Relaxed surfaces of KPt2Te3 (R-3m)

Miller indices refer to the conventional cell with roughly a = 7.9 Å, c = 18.7 Å. A slab's termination, or an adsorbate's site, needn't be the most stable one. Unless it was free, the lattice is the bulk crystal's, which may come from another functional.

A (0001) slab (4 K, 8 Pt and 12 Te atoms), relaxed in r2SCAN+rVV10:
24
Lattice="7.9368 0 0 -3.9684 6.8735 0 0 0 26.7626" pbc="T T F"
K 0 0 7.899
Te 3.968 0.053 8.806
Te 2.03 3.41 8.806
Te 5.906 3.41 8.806
Pt 1.999 1.154 10.145
Pt 5.938 1.154 10.145
Pt 0 4.582 10.126
Pt 3.968 4.565 10.145
Te 0 2.238 11.455
Te -2.03 5.755 11.455
Te 2.03 5.755 11.455
K 3.968 2.291 12.55
K 0 4.582 14.213
Te 1.938 1.119 15.307
Te 5.999 1.119 15.307
Te 3.968 4.636 15.307
Pt 0 2.308 16.618
Pt 3.968 2.291 16.636
Pt -1.969 5.719 16.618
Pt 1.969 5.719 16.618
Te -1.938 3.463 17.957
Te 1.938 3.463 17.957
Te 0 6.82 17.957
K 0 0 18.863
